Relaxed structures: Zr3Bi2Sb

In Zr3Bi2Sb, every Sb atom was replaced by P, Ga, As or Sn. Each began in the structure of Zr3Bi2Sb, and the atoms and the lattice relaxed within its symmetry.

Zr3Bi2Sb (Cmcm), relaxed in HSEsol:
{"group": "Cmcm", "cell": {"a": 3.769, "b": 10.575, "c": 14.291}, "sites": [["Bi", "8f", 0, 0.1425, 0.5501], ["Sb", "4c", 0, 0.1706, 0.25], ["Zr", "4c", 0, 0.117, 0.75], ["Zr", "8f", 0, 0.4273, 0.6115]]}

Zr3Bi2P (Cmcm), relaxed in PBEsol:
{"group": "Cmcm", "cell": {"a": 3.573, "b": 10.367, "c": 14.226}, "sites": [["Bi", "8f", 0, 0.141, 0.549], ["P", "4c", 0, 0.158, 0.25], ["Zr", "4c", 0, 0.1317, 0.75], ["Zr", "8f", 0, 0.4223, 0.6237]]}

Zr3Bi2P (Cmcm), relaxed in HSEsol:
{"group": "Cmcm", "cell": {"a": 3.576, "b": 10.339, "c": 14.146}, "sites": [["Bi", "8f", 0, 0.1416, 0.5491], ["P", "4c", 0, 0.1574, 0.25], ["Zr", "4c", 0, 0.1328, 0.75], ["Zr", "8f", 0, 0.4231, 0.6225]]}

Zr3Bi2Ga (Cmcm), relaxed in PBEsol:
{"group": "Cmcm", "cell": {"a": 3.755, "b": 10.511, "c": 14.075}, "sites": [["Bi", "8f", 0, 0.1401, 0.545], ["Ga", "4c", 0, 0.1658, 0.25], ["Zr", "4c", 0, 0.1294, 0.75], ["Zr", "8f", 0, 0.4255, 0.6228]]}

Zr3Bi2Ga (Cmcm), relaxed in HSEsol:
{"group": "Cmcm", "cell": {"a": 3.761, "b": 10.5, "c": 14.004}, "sites": [["Bi", "8f", 0, 0.1404, 0.5451], ["Ga", "4c", 0, 0.1631, 0.25], ["Zr", "4c", 0, 0.1321, 0.75], ["Zr", "8f", 0, 0.4251, 0.6216]]}

Zr3Bi2As (Cmcm), relaxed in PBEsol:
{"group": "Cmcm", "cell": {"a": 3.634, "b": 10.44, "c": 14.263}, "sites": [["As", "4c", 0, 0.1634, 0.25], ["Bi", "8f", 0, 0.1415, 0.5493], ["Zr", "4c", 0, 0.1254, 0.75], ["Zr", "8f", 0, 0.4237, 0.6199]]}

Zr3Bi2As (Cmcm), relaxed in HSEsol:
{"group": "Cmcm", "cell": {"a": 3.632, "b": 10.407, "c": 14.196}, "sites": [["As", "4c", 0, 0.162, 0.25], ["Bi", "8f", 0, 0.1421, 0.5495], ["Zr", "4c", 0, 0.1272, 0.75], ["Zr", "8f", 0, 0.4243, 0.6188]]}

Zr3Bi2Sn (Cmcm), relaxed in PBEsol:
{"group": "Cmcm", "cell": {"a": 3.766, "b": 10.722, "c": 14.335}, "sites": [["Bi", "8f", 0, 0.1409, 0.5489], ["Sn", "4c", 0, 0.1757, 0.25], ["Zr", "4c", 0, 0.1097, 0.75], ["Zr", "8f", 0, 0.4268, 0.6126]]}

Zr3Bi2Sn (Cmcm), relaxed in HSE06:
{"group": "Cmcm", "cell": {"a": 3.824, "b": 10.773, "c": 14.344}, "sites": [["Bi", "8f", 0, 0.1413, 0.5486], ["Sn", "4c", 0, 0.1702, 0.25], ["Zr", "4c", 0, 0.1176, 0.75], ["Zr", "8f", 0, 0.4269, 0.6119]]}

Zr3Bi2Sn (Cmcm), relaxed in HSEsol:
{"group": "Cmcm", "cell": {"a": 3.777, "b": 10.686, "c": 14.266}, "sites": [["Bi", "8f", 0, 0.1415, 0.5489], ["Sn", "4c", 0, 0.1704, 0.25], ["Zr", "4c", 0, 0.1167, 0.75], ["Zr", "8f", 0, 0.4269, 0.6116]]}

Zr3Bi2As (Cmcm), held on the lattice of Zr3Bi2Sb, relaxed in r2SCAN:
{"group": "Cmcm", "cell": {"a": 3.849, "b": 10.719, "c": 14.427}, "sites": [["As", "4c", 0, 0.1566, 0.25], ["Bi", "8f", 0, 0.1403, 0.5487], ["Zr", "4c", 0, 0.1315, 0.75], ["Zr", "8f", 0, 0.4257, 0.6191]]}

Zr3Bi2As (Cmcm), held on the lattice of Zr3Bi2Sb, relaxed in PBEsol:
{"group": "Cmcm", "cell": {"a": 3.768, "b": 10.618, "c": 14.344}, "sites": [["As", "4c", 0, 0.1595, 0.25], ["Bi", "8f", 0, 0.1409, 0.5485], ["Zr", "4c", 0, 0.1291, 0.75], ["Zr", "8f", 0, 0.4251, 0.6201]]}

Zr3Bi2As (Cmcm), held on the lattice of Zr3Bi2Sb, relaxed in HSEsol:
{"group": "Cmcm", "cell": {"a": 3.769, "b": 10.575, "c": 14.292}, "sites": [["As", "4c", 0, 0.1585, 0.25], ["Bi", "8f", 0, 0.1412, 0.549], ["Zr", "4c", 0, 0.1306, 0.75], ["Zr", "8f", 0, 0.4254, 0.6188]]}
